Relaxed structures from a DFT study of tBuNH2 adsorbed on bare anatase TiO2(101)

They can include metastable forms and reference structures, such as a clean host or a free molecule. Learned potentials proposed many of the starting structures, and made any amorphous part.

A slab (C4H11NO96Ti48), relaxed in r2SCAN+rVV10 with the first 36 atoms held:
160
Lattice="11.3252 0 0 0 10.2475 0 0 0 34" pbc="T T F"
O 3.773 1.525 5
O 7.548 1.525 5
O 11.323 1.525 5
O 1.885 6.649 5
O 5.661 6.649 5
O 9.436 6.649 5
O 1.886 3.627 5.66
O 5.661 3.627 5.66
O 9.436 3.627 5.66
O 3.773 8.751 5.66
O 7.548 8.751 5.66
O 11.323 8.751 5.66
Ti 3.774 3.12 5.878
Ti 7.549 3.12 5.878
Ti 11.324 3.12 5.878
Ti 1.886 8.243 5.878
Ti 5.661 8.243 5.878
Ti 9.436 8.243 5.878
Ti 3.773 0.345 6.408
Ti 7.548 0.345 6.408
Ti 11.323 0.345 6.408
O 3.773 5.083 6.402
O 7.548 5.083 6.402
O 11.323 5.083 6.402
Ti 1.885 5.469 6.408
Ti 5.66 5.469 6.408
Ti 9.435 5.469 6.408
O 1.886 10.207 6.402
O 5.661 10.207 6.402
O 9.436 10.207 6.402
O 3.773 2.171 7.378
O 7.549 2.171 7.378
O 11.324 2.171 7.378
O 1.886 7.295 7.378
O 5.661 7.295 7.378
O 9.436 7.295 7.378
O 3.773 10.166 8.448
O 7.548 10.167 8.449
O 11.324 10.167 8.449
O 1.884 5.038 8.452
O 5.662 5.038 8.452
O 9.436 5.034 8.462
Ti 3.773 1.673 9.319
Ti 7.55 1.673 9.318
Ti 11.322 1.674 9.318
Ti 1.886 6.793 9.322
Ti 5.661 6.792 9.322
Ti 9.436 6.775 9.32
O 1.885 2.072 9.371
O 5.661 2.072 9.37
O 9.436 2.071 9.374
O 3.773 7.191 9.369
O 7.549 7.189 9.371
O 11.322 7.189 9.371
O 3.773 3.565 9.95
O 1.885 8.688 9.935
O 5.661 8.688 9.935
O 9.436 8.689 9.931
O 7.549 3.564 9.955
O 11.323 3.564 9.954
Ti 9.436 3.945 10.027
Ti 1.885 3.953 9.994
Ti 5.661 3.953 9.995
Ti 3.773 9.073 9.983
Ti 7.553 9.07 9.982
Ti 11.318 9.069 9.982
O 3.773 0.61 10.84
O 7.553 0.611 10.843
O 11.318 0.611 10.843
O 1.887 5.733 10.845
O 5.659 5.733 10.845
O 9.436 5.729 10.853
O 7.551 8.655 11.946
O 11.32 8.655 11.945
O 1.881 3.53 11.967
O 5.665 3.53 11.967
O 9.436 3.519 11.997
O 3.773 8.655 11.951
Ti 3.773 0.194 12.803
Ti 7.55 0.2 12.795
Ti 11.321 0.201 12.794
Ti 1.886 5.313 12.818
Ti 5.66 5.313 12.818
Ti 9.435 5.28 12.821
O 1.885 0.584 12.854
O 5.661 0.584 12.855
O 9.436 0.578 12.88
O 3.773 5.695 12.863
O 7.55 5.692 12.86
O 11.322 5.692 12.86
O 3.773 2.073 13.431
O 1.886 7.194 13.422
O 5.66 7.194 13.423
O 9.436 7.195 13.425
O 7.548 2.064 13.463
O 11.323 2.064 13.465
Ti 1.886 2.473 13.491
Ti 5.66 2.473 13.491
Ti 3.773 7.596 13.473
Ti 7.555 7.586 13.46
Ti 11.316 7.585 13.459
Ti 9.435 2.45 13.586
O 0.009 9.344 14.329
O 3.773 9.35 14.339
O 7.537 9.344 14.33
O 1.882 4.233 14.361
O 5.664 4.232 14.361
O 9.436 4.237 14.382
O 1.913 1.991 15.435
O 5.636 1.991 15.435
O 0.001 7.102 15.412
O 3.772 7.101 15.425
O 7.547 7.102 15.413
O 9.433 1.99 15.507
Ti 7.549 8.958 16.329
Ti 11.324 8.96 16.323
O 9.435 9.355 16.334
Ti 1.878 3.82 16.404
Ti 5.667 3.819 16.405
Ti 9.435 3.782 16.41
O 3.772 4.207 16.411
O 7.551 4.207 16.418
O 11.32 4.209 16.416
Ti 3.774 8.929 16.381
O 1.892 9.326 16.36
O 5.654 9.327 16.359
Ti 1.9 1.035 16.926
Ti 5.648 1.035 16.927
Ti 3.773 6.159 16.927
Ti 7.56 6.178 16.924
Ti 11.311 6.18 16.924
O 0.027 0.532 17.128
O 7.518 0.529 17.138
Ti 9.437 0.999 17.118
O 3.773 0.516 17.179
O 1.879 5.667 17.16
O 5.665 5.666 17.158
O 9.436 5.673 17.159
O 1.877 2.634 17.812
O 5.666 2.634 17.812
O 3.774 7.763 17.801
O 7.574 7.798 17.781
O 11.293 7.801 17.78
O 9.439 2.666 17.868
H 10.182 9.411 18.973
H 8.584 9.556 19.078
N 9.443 10.107 19.09
H 10.914 2.043 19.725
H 8.36 2.189 19.928
H 0.422 0.58 20.279
C 9.59 0.477 20.443
C 10.904 1.25 20.471
H 7.46 0.832 20.628
C 8.396 1.396 20.674
H 10.447 8.929 21.314
H 11.052 1.696 21.456
H 8.684 9.029 21.456
C 9.61 9.609 21.488
H 8.463 1.851 21.664
H 9.715 10.026 22.491

A slab (C4H11NO96Ti48), relaxed in r2SCAN+rVV10 with the first 36 atoms held:
160
Lattice="11.3252 0 0 0 10.2475 0 0 0 34" pbc="T T F"
O 3.773 1.525 5
O 7.548 1.525 5
O 11.323 1.525 5
O 1.885 6.649 5
O 5.661 6.649 5
O 9.436 6.649 5
O 1.886 3.627 5.66
O 5.661 3.627 5.66
O 9.436 3.627 5.66
O 3.773 8.751 5.66
O 7.548 8.751 5.66
O 11.323 8.751 5.66
Ti 3.774 3.12 5.878
Ti 7.549 3.12 5.878
Ti 11.324 3.12 5.878
Ti 1.886 8.243 5.878
Ti 5.661 8.243 5.878
Ti 9.436 8.243 5.878
Ti 3.773 0.345 6.408
Ti 7.548 0.345 6.408
Ti 11.323 0.345 6.408
O 3.773 5.083 6.402
O 7.548 5.083 6.402
O 11.323 5.083 6.402
Ti 1.885 5.469 6.408
Ti 5.66 5.469 6.408
Ti 9.435 5.469 6.408
O 1.886 10.207 6.402
O 5.661 10.207 6.402
O 9.436 10.207 6.402
O 3.773 2.171 7.378
O 7.549 2.171 7.378
O 11.324 2.171 7.378
O 1.886 7.295 7.378
O 5.661 7.295 7.378
O 9.436 7.295 7.378
O 3.774 10.168 8.449
O 7.548 10.166 8.448
O 11.323 10.168 8.449
O 1.886 5.035 8.462
O 5.659 5.038 8.453
O 9.437 5.038 8.452
Ti -0.001 1.674 9.318
Ti 3.772 1.674 9.318
Ti 7.548 1.673 9.319
Ti 1.886 6.775 9.32
Ti 5.661 6.793 9.322
Ti 9.436 6.793 9.322
O 1.886 2.072 9.374
O 5.66 2.072 9.37
O 9.436 2.072 9.37
O -0.001 7.189 9.371
O 3.772 7.189 9.371
O 7.548 7.192 9.369
O 1.886 8.689 9.931
O 5.66 8.688 9.935
O 9.436 8.688 9.935
O 3.773 3.564 9.954
O 7.548 3.565 9.95
O 11.324 3.564 9.954
Ti 1.886 3.945 10.027
Ti 5.66 3.953 9.995
Ti 9.436 3.953 9.995
Ti 0.003 9.07 9.982
Ti 3.768 9.07 9.982
Ti 7.548 9.074 9.983
O 0.003 0.612 10.843
O 3.768 0.612 10.843
O 7.548 0.61 10.84
O 5.662 5.733 10.845
O 9.434 5.733 10.845
O 1.886 5.73 10.853
O 0.001 8.655 11.945
O 3.77 8.655 11.946
O 1.885 3.52 11.997
O 5.656 3.53 11.967
O 9.44 3.53 11.967
O 7.548 8.655 11.951
Ti 0 0.201 12.794
Ti 3.771 0.201 12.795
Ti 7.548 0.195 12.803
Ti 1.886 5.281 12.821
Ti 5.661 5.313 12.818
Ti 9.435 5.313 12.818
O 1.885 0.578 12.88
O 5.66 0.584 12.855
O 9.436 0.584 12.854
O 0 5.693 12.86
O 3.772 5.693 12.86
O 7.548 5.695 12.863
O 7.548 2.073 13.432
O 1.885 7.195 13.425
O 5.661 7.194 13.424
O 9.435 7.194 13.423
O 3.773 2.064 13.464
O 11.323 2.064 13.465
Ti 5.661 2.473 13.491
Ti 9.435 2.473 13.491
Ti 0.005 7.586 13.459
Ti 3.766 7.587 13.46
Ti 7.548 7.597 13.473
Ti 1.886 2.451 13.585
O 3.784 9.345 14.33
O 11.312 9.344 14.329
O 7.548 9.351 14.339
O 1.885 4.237 14.382
O 5.657 4.233 14.361
O 9.439 4.233 14.361
O 5.685 1.991 15.436
O 9.408 1.992 15.435
O 3.774 7.103 15.413
O 7.548 7.102 15.425
O 11.32 7.103 15.412
O 1.887 1.99 15.506
Ti 3.772 8.959 16.329
Ti 11.322 8.961 16.324
O 1.886 9.356 16.335
Ti 1.885 3.783 16.41
Ti 5.654 3.82 16.405
Ti 9.442 3.821 16.404
O 0 4.21 16.416
O 3.77 4.208 16.417
O 7.548 4.207 16.412
Ti 7.547 8.93 16.382
O 5.667 9.328 16.359
O 9.428 9.328 16.36
Ti 5.673 1.036 16.928
Ti 9.422 1.036 16.927
Ti 0.01 6.18 16.924
Ti 3.761 6.179 16.925
Ti 7.548 6.16 16.928
O 3.803 0.531 17.138
O 11.293 0.532 17.129
Ti 1.885 1 17.118
O 7.548 0.517 17.179
O 1.885 5.674 17.16
O 5.655 5.667 17.159
O 9.441 5.668 17.159
O 5.654 2.635 17.812
O 9.443 2.635 17.812
O 0.028 7.801 17.781
O 3.746 7.799 17.782
O 7.547 7.764 17.801
O 1.883 2.668 17.867
H 1.127 9.428 18.985
H 2.728 9.55 19.076
N 1.877 10.114 19.094
H 0.441 2.072 19.734
H 2.999 2.185 19.909
H 10.919 0.622 20.301
C 1.752 0.492 20.446
C 0.448 1.281 20.483
H 3.887 0.82 20.608
C 2.959 1.397 20.66
H 0.88 8.958 21.334
H 0.314 1.732 21.468
H 2.646 9.038 21.461
C 1.727 9.629 21.497
H 2.909 1.857 21.648
H 1.636 10.053 22.498

A slab (C4H11NO96Ti48), relaxed in r2SCAN+rVV10 with the first 36 atoms held:
160
Lattice="11.3252 0 0 0 10.2475 0 0 0 34" pbc="T T F"
O 3.773 1.525 5
O 7.548 1.525 5
O 11.323 1.525 5
O 1.885 6.649 5
O 5.661 6.649 5
O 9.436 6.649 5
O 1.886 3.627 5.66
O 5.661 3.627 5.66
O 9.436 3.627 5.66
O 3.773 8.751 5.66
O 7.548 8.751 5.66
O 11.323 8.751 5.66
Ti 3.774 3.12 5.878
Ti 7.549 3.12 5.878
Ti 11.324 3.12 5.878
Ti 1.886 8.243 5.878
Ti 5.661 8.243 5.878
Ti 9.436 8.243 5.878
Ti 3.773 0.345 6.408
Ti 7.548 0.345 6.408
Ti 11.323 0.345 6.408
O 3.773 5.083 6.402
O 7.548 5.083 6.402
O 11.323 5.083 6.402
Ti 1.885 5.469 6.408
Ti 5.66 5.469 6.408
Ti 9.435 5.469 6.408
O 1.886 10.207 6.402
O 5.661 10.207 6.402
O 9.436 10.207 6.402
O 3.773 2.171 7.378
O 7.549 2.171 7.378
O 11.324 2.171 7.378
O 1.886 7.295 7.378
O 5.661 7.295 7.378
O 9.436 7.295 7.378
O 3.774 10.167 8.449
O 7.548 10.166 8.448
O 11.323 10.167 8.449
O 1.886 5.034 8.462
O 5.659 5.038 8.452
O 9.437 5.038 8.453
Ti 0 1.674 9.319
Ti 3.772 1.674 9.318
Ti 7.548 1.673 9.319
Ti 1.886 6.775 9.32
Ti 5.661 6.793 9.322
Ti 9.436 6.792 9.322
O 1.886 2.071 9.374
O 5.66 2.072 9.37
O 9.436 2.072 9.371
O -0.001 7.189 9.371
O 3.772 7.189 9.371
O 7.548 7.192 9.369
O 7.548 3.565 9.95
O 1.886 8.689 9.931
O 5.66 8.688 9.935
O 9.437 8.688 9.935
O 3.773 3.564 9.954
O 11.324 3.564 9.954
Ti 1.886 3.945 10.027
Ti 5.661 3.953 9.994
Ti 9.436 3.953 9.995
Ti 0.003 9.07 9.983
Ti 3.769 9.07 9.982
Ti 7.549 9.074 9.983
O 0.004 0.611 10.843
O 3.768 0.612 10.843
O 7.548 0.61 10.84
O 5.663 5.733 10.845
O 9.435 5.733 10.845
O 1.886 5.73 10.853
O 0.002 8.655 11.946
O 3.77 8.655 11.945
O 1.886 3.52 11.998
O 5.657 3.53 11.967
O 9.44 3.53 11.967
O 7.549 8.655 11.951
Ti 0 0.2 12.795
Ti 3.772 0.201 12.793
Ti 7.548 0.195 12.803
Ti 1.885 5.281 12.821
Ti 5.662 5.313 12.818
Ti 9.436 5.313 12.818
O 1.886 0.578 12.88
O 5.66 0.584 12.854
O 9.437 0.584 12.855
O 0 5.693 12.86
O 3.772 5.693 12.859
O 7.549 5.695 12.863
O 7.549 2.073 13.431
O 1.886 7.195 13.425
O 5.661 7.194 13.422
O 9.436 7.194 13.423
O 3.774 2.064 13.465
O 11.323 2.064 13.464
Ti 5.662 2.473 13.491
Ti 9.435 2.473 13.491
Ti 0.006 7.586 13.46
Ti 3.766 7.585 13.458
Ti 7.549 7.597 13.473
Ti 1.886 2.451 13.586
O 3.784 9.344 14.329
O 11.312 9.344 14.33
O 7.548 9.35 14.339
O 1.886 4.237 14.382
O 5.657 4.233 14.361
O 9.439 4.232 14.361
O 5.689 1.992 15.435
O 9.412 1.991 15.435
O 3.777 7.102 15.412
O 7.548 7.102 15.425
O 11.322 7.102 15.413
O 1.883 1.99 15.507
Ti 0 8.958 16.33
Ti 3.774 8.961 16.323
O 1.885 9.355 16.334
Ti 1.886 3.782 16.41
Ti 5.654 3.82 16.404
Ti 9.442 3.82 16.405
O 0.001 4.207 16.417
O 3.771 4.209 16.416
O 7.548 4.207 16.411
Ti 7.55 8.93 16.382
O 5.668 9.327 16.36
O 9.429 9.327 16.359
Ti 5.675 1.036 16.926
Ti 9.424 1.035 16.927
Ti 0.01 6.178 16.924
Ti 3.761 6.18 16.924
Ti 7.548 6.159 16.928
O 3.803 0.532 17.127
O 11.293 0.53 17.139
Ti 1.887 1 17.118
O 7.549 0.516 17.179
O 1.886 5.674 17.16
O 5.655 5.667 17.16
O 9.441 5.666 17.159
O 5.653 2.634 17.811
O 9.442 2.634 17.812
O 0.025 7.797 17.782
O 3.742 7.801 17.78
O 7.549 7.764 17.801
O 1.889 2.667 17.868
H 2.624 9.403 18.965
H 1.03 9.572 19.094
N 1.897 10.11 19.092
H 3.394 2.039 19.701
H 0.846 2.199 19.945
H 4.227 0.568 20.235
C 2.073 0.48 20.442
C 3.393 1.243 20.446
H 11.276 0.851 20.669
C 0.891 1.409 20.694
H 2.934 8.927 21.299
H 3.563 1.685 21.429
H 1.175 9.038 21.472
C 2.104 9.612 21.487
H 0.981 1.865 21.681
H 2.229 10.03 22.488
